Relaxed surfaces of Zn3MgO4 (I-42m)

Miller indices refer to the conventional cell with roughly a = 4.6 Å, c = 9.1 Å. A slab's termination, or an adsorbate's site, needn't be the most stable one. Unless it was free, the lattice is the bulk crystal's, which may come from another functional.

A (001) slab with Zn4O4 beyond the crystal's formula (2 Mg, 12 O and 10 Zn atoms), relaxed in r2SCAN+rVV10:
24
Lattice="4.5406 0 0 0 4.5406 0 0 0 27.9367" pbc="T T F"
Zn 0 0 7.809
O 3.333 1.207 8.27
O 1.207 3.333 8.27
Zn 2.27 0 9.42
Zn 0 2.27 9.42
O 1.121 1.121 10.572
O 3.42 3.42 10.572
Mg 0 0 11.714
Zn 2.27 2.27 11.686
O 3.406 1.135 12.829
O 1.135 3.406 12.829
Zn 2.27 0 13.968
Zn 0 2.27 13.968
O 1.136 1.136 15.108
O 3.405 3.405 15.108
Mg 2.27 2.27 16.223
Zn 0 0 16.251
O 3.391 1.149 17.365
O 1.149 3.391 17.365
Zn 2.27 0 18.516
Zn 0 2.27 18.516
O 1.063 1.063 19.667
O 3.478 3.478 19.667
Zn 2.27 2.27 20.128

A (001) slab (3 Mg, 12 O and 9 Zn atoms), relaxed in r2SCAN+rVV10:
24
Lattice="4.5406 0 0 0 4.5406 0 0 0 27.9367" pbc="T T F"
Zn 0 2.27 7.764
O 1.186 1.068 8.28
O 3.355 3.473 8.28
Mg 0 0 9.429
Zn 2.27 2.27 9.414
O 3.416 1.138 10.559
O 1.125 3.402 10.559
Zn 2.27 0 11.69
Zn 0 2.27 11.71
O 1.144 1.137 12.84
O 3.397 3.403 12.84
Zn 0 0 13.968
Mg 2.27 2.27 13.968
O 3.397 1.137 15.097
O 1.144 3.403 15.097
Zn 2.27 0 16.247
Zn 0 2.27 16.226
O 1.125 1.138 17.378
O 3.416 3.402 17.378
Mg 0 0 18.508
Zn 2.27 2.27 18.523
O 3.355 1.068 19.657
O 1.186 3.473 19.657
Zn 0 2.27 20.173
